Relaxed structures from a DFT study of the gas-phase ligand exchange ScCl3 + BH3 → ScHCl2 + BH2Cl

They can include metastable forms and fragments. Learned potentials proposed many of the starting structures.

An intermediate (1 B, 3 Cl, 3 H and 1 Sc atoms, singlet), relaxed in ωB97X-D3(BJ):
8
pbc="F F F"
Sc -0.19 -0.654 0.879
Cl -2.25 -0.731 1.826
Cl 1.535 -1.324 2.191
Cl -0.024 -1.146 -1.49
B 0.212 0.747 -0.97
H 0.412 1.447 -1.908
H -0.84 0.982 -0.364
H 1.146 0.68 -0.164
